Relaxed structures: Fd-3m NdPt2(100) on I41/amd TiO2(112)

1 cell of NdPt2(100) on 1 of TiO2(112), with [01-1] along [1-10]; the film is strained by −0.2% and −2.2% in the plane and +1.7% along its normal. The learned potential PET-MAD placed the film on the substrate, for up to three pairs of terminations. DFT then relaxed up to 6 Å on each side of the interface, with the rest of the substrate held and the rest of the film rigid, and the same atoms of each slab alone.

The interface (6 Nd, 32 O, 12 Pt and 16 Ti atoms), relaxed in r2SCAN+rVV10:
66
Lattice="5.3533 0 0 0 5.4594 0 0 0 43.2" pbc="T T F"
O 5.276 2.22 6.762
O 4.09 4.95 6.764
Ti 4.228 1.005 7.749
Ti 5.136 3.733 7.749
O 0.067 0.151 8.743
O 3.947 2.88 8.744
O 2.679 0.786 9.004
O 1.334 3.515 9.006
Ti 2.595 2.453 10.031
Ti 1.419 5.182 10.028
O 1.326 1.464 10.997
O 2.688 4.193 10.998
O 3.99 2.121 11.382
O 0.023 4.851 11.38
Ti 0 1.102 12.343
Ti 4.015 3.832 12.343
O 4.015 0.102 13.316
O 0 2.831 13.316
O 1.338 0.79 13.703
O 2.677 3.52 13.703
Ti 1.338 2.519 14.676
Ti 2.677 5.249 14.676
O 2.677 1.519 15.649
O 1.338 4.249 15.649
O 0 2.208 16.036
O 4.015 4.937 16.036
Ti 4.015 1.207 17.009
Ti 0 3.937 17.009
O 0 0.207 17.982
O 4.015 2.937 17.982
O 2.677 0.895 18.369
O 1.338 3.625 18.369
Ti 2.677 2.625 19.341
Ti 1.338 5.354 19.341
O 1.382 1.566 20.443
O 2.553 4.287 20.39
O 5.237 5.029 20.619
O 4.109 2.435 20.722
Ti 5.173 1.183 21.47
Ti 3.976 4.038 21.817
O 3.536 0.359 22.357
O 0.117 3.969 23.097
O 2.758 3.607 23.167
O 0.477 1.258 23.264
Ti 1.907 5.376 23.344
Ti 1.355 2.704 24.38
O 2.665 1.316 24.464
Nd 4.468 5.321 24.915
O 1.537 4.633 25.079
Pt 0.067 2.159 26.529
Pt 2.759 2.036 26.727
Nd 1.591 4.729 27.41
Pt 4.296 0.533 28.454
Pt 4.183 3.288 28.646
Nd 1.519 1.985 29.462
Pt 0.225 4.703 30.468
Pt 2.904 4.781 30.513
Nd 4.207 1.995 31.47
Pt 1.526 0.622 32.407
Pt 1.531 3.366 32.407
Nd 4.205 4.727 33.543
Pt 2.861 1.991 34.346
Pt 0.207 1.996 34.355
Nd 1.523 4.734 36.029
Pt 4.205 0.594 36.243
Pt 4.204 3.42 36.232

The strained slab of Fd-3m NdPt2(100) alone (6 Nd and 12 Pt atoms), relaxed in r2SCAN+rVV10:
18
Lattice="5.3533 0 0 0 5.4594 0 0 0 24" pbc="T T F"
Nd 4.218 4.535 6.936
Pt 0.249 1.986 7.801
Pt 2.818 1.987 7.809
Nd 1.541 4.699 8.861
Pt 4.216 0.575 9.674
Pt 4.215 3.32 9.736
Nd 1.538 1.967 10.732
Pt 0.199 4.703 11.691
Pt 2.887 4.705 11.698
Nd 4.215 1.971 12.685
Pt 1.535 0.598 13.622
Pt 1.539 3.342 13.622
Nd 4.214 4.703 14.758
Pt 0.216 1.972 15.57
Pt 2.87 1.967 15.562
Nd 1.531 4.71 17.244
Pt 4.213 3.396 17.447
Pt 4.213 0.57 17.458

The interface (6 Nd, 32 O, 12 Pt and 16 Ti atoms), relaxed in r2SCAN+rVV10:
66
Lattice="5.3533 0 0 0 5.4594 0 0 0 44.8" pbc="T T F"
O 5.276 2.22 6.972
O 4.09 4.95 6.973
Ti 4.228 1.005 7.959
Ti 5.136 3.733 7.958
O 0.067 0.151 8.952
O 3.947 2.88 8.953
O 2.679 0.786 9.214
O 1.334 3.515 9.216
Ti 2.595 2.453 10.241
Ti 1.419 5.182 10.238
O 1.326 1.464 11.206
O 2.688 4.193 11.208
O 3.99 2.121 11.591
O 0.023 4.851 11.59
Ti 0 1.102 12.553
Ti 4.015 3.832 12.553
O 4.015 0.102 13.525
O 0 2.831 13.525
O 1.338 0.79 13.913
O 2.677 3.52 13.913
Ti 1.338 2.519 14.885
Ti 2.677 5.249 14.885
O 2.677 1.519 15.858
O 1.338 4.249 15.858
O 0 2.208 16.245
O 4.015 4.937 16.245
Ti 4.015 1.207 17.218
Ti 0 3.937 17.218
O 0 0.207 18.191
O 4.015 2.937 18.191
O 2.677 0.895 18.578
O 1.338 3.625 18.578
Ti 2.677 2.625 19.551
Ti 1.338 5.354 19.551
O 1.328 1.614 20.537
O 2.651 4.336 20.566
O 4.039 2.32 20.9
O 0.028 5.007 20.955
Ti 5.316 1.327 21.873
Ti 4.021 4.079 21.861
O 3.952 0.293 22.789
O 5.199 2.997 22.973
O 1.375 1.148 23.237
O 2.692 3.679 23.37
Ti 2.519 0.029 24.138
Ti 1.272 2.901 24.2
O 1.035 4.535 25.033
O 3.698 0.56 25.389
Pt 2.361 1.838 26.446
Nd 0.01 0.121 26.803
Pt 1.089 3.143 28.242
Pt 3.743 3.168 28.356
Nd 2.553 0.409 29.212
Pt 5.219 4.652 30.123
Pt 5.186 1.92 30.286
Nd 2.499 3.192 31.181
Pt 1.169 0.45 32.123
Pt 3.846 0.453 32.131
Nd 5.181 3.168 33.162
Pt 2.503 1.83 34.14
Pt 2.504 4.572 34.126
Nd 5.184 0.41 35.146
Pt 1.155 3.256 36.105
Pt 3.859 3.256 36.097
Nd 2.505 0.175 37.433
Pt 5.177 1.494 37.689

The strained slab of Fd-3m NdPt2(100) alone (6 Nd and 12 Pt atoms), relaxed in r2SCAN+rVV10:
18
Lattice="5.3533 0 0 0 5.4594 0 0 0 25.6" pbc="T T F"
Pt 2.438 1.428 7.398
Nd 5.116 0.271 7.796
Pt 1.13 3.215 8.927
Pt 3.745 3.214 8.927
Nd 2.439 0.335 9.94
Pt 5.114 1.754 10.796
Pt 5.113 4.479 10.875
Nd 2.438 3.115 11.872
Pt 1.103 0.417 12.787
Pt 3.78 0.42 12.796
Nd 5.115 3.135 13.827
Pt 2.437 1.796 14.804
Pt 2.438 4.538 14.791
Nd 5.117 0.377 15.81
Pt 1.088 3.223 16.77
Pt 3.793 3.223 16.762
Nd 2.439 0.142 18.097
Pt 5.11 1.461 18.354

The interface (6 Nd, 32 O, 12 Pt and 16 Ti atoms), relaxed in r2SCAN+rVV10:
66
Lattice="5.3533 0 0 0 5.4594 0 0 0 44.8" pbc="T T F"
O 5.276 2.22 7.06
O 4.09 4.95 7.062
Ti 4.228 1.005 8.047
Ti 5.136 3.733 8.047
O 0.067 0.151 9.041
O 3.947 2.88 9.042
O 2.679 0.786 9.302
O 1.334 3.515 9.304
Ti 2.595 2.453 10.329
Ti 1.419 5.182 10.326
O 1.326 1.464 11.295
O 2.688 4.193 11.296
O 3.99 2.121 11.68
O 0.023 4.851 11.678
Ti 0 1.102 12.641
Ti 4.015 3.832 12.641
O 4.015 0.102 13.614
O 0 2.831 13.614
O 1.338 0.79 14.001
O 2.677 3.52 14.001
Ti 1.338 2.519 14.974
Ti 2.677 5.249 14.974
O 2.677 1.519 15.947
O 1.338 4.249 15.947
O 0 2.208 16.334
O 4.015 4.937 16.334
Ti 4.015 1.207 17.307
Ti 0 3.937 17.307
O 0 0.207 18.28
O 4.015 2.937 18.28
O 2.677 0.895 18.667
O 1.338 3.625 18.667
Ti 2.677 2.625 19.64
Ti 1.338 5.354 19.64
O 2.748 4.356 20.553
O 1.354 1.603 20.67
O 4.007 2.256 21.03
O 0.037 5.005 21.024
Ti 4.076 4.022 21.914
Ti 5.314 1.273 22.015
O 5.302 2.959 23.001
O 4.099 0.218 23.06
O 2.594 3.85 23.12
O 1.287 0.878 23.458
Ti 1.565 2.746 24.048
Ti 2.659 0.024 24.389
O 2.997 1.858 24.963
O 1.468 4.003 25.368
Pt 1.259 0.058 26.913
Pt 3.972 5.455 26.853
Nd 2.757 2.749 27.082
Pt 0.067 1.472 28.735
Pt 5.265 4.185 28.831
Nd 2.649 0.049 29.578
Pt 3.918 2.689 30.618
Pt 1.228 2.821 30.741
Nd 5.304 0.055 31.649
Pt 2.642 1.409 32.599
Pt 2.638 4.14 32.602
Nd 5.317 2.78 33.572
Pt 1.31 0.045 34.62
Pt 3.972 0.045 34.619
Nd 2.635 2.772 35.582
Pt 5.322 1.451 36.562
Pt 5.316 4.095 36.555
Nd 2.641 0.042 37.539

The strained slab of Fd-3m NdPt2(100) alone (6 Nd and 12 Pt atoms), relaxed in r2SCAN+rVV10:
18
Lattice="5.3533 0 0 0 5.4594 0 0 0 24" pbc="T T F"
Pt 1.396 5.442 6.756
Pt 4.003 5.44 6.756
Nd 2.697 2.711 7.251
Pt 0.021 1.342 8.602
Pt 0.025 4.078 8.601
Nd 2.702 5.44 9.47
Pt 1.365 2.709 10.497
Pt 4.057 2.713 10.513
Nd 0.026 5.442 11.505
Pt 2.702 1.343 12.436
Pt 2.699 4.074 12.439
Nd 0.024 2.714 13.409
Pt 1.37 5.439 14.458
Pt 4.032 5.438 14.456
Nd 2.695 2.706 15.419
Pt 0.029 1.385 16.4
Pt 0.023 4.029 16.392
Nd 2.701 5.435 17.377
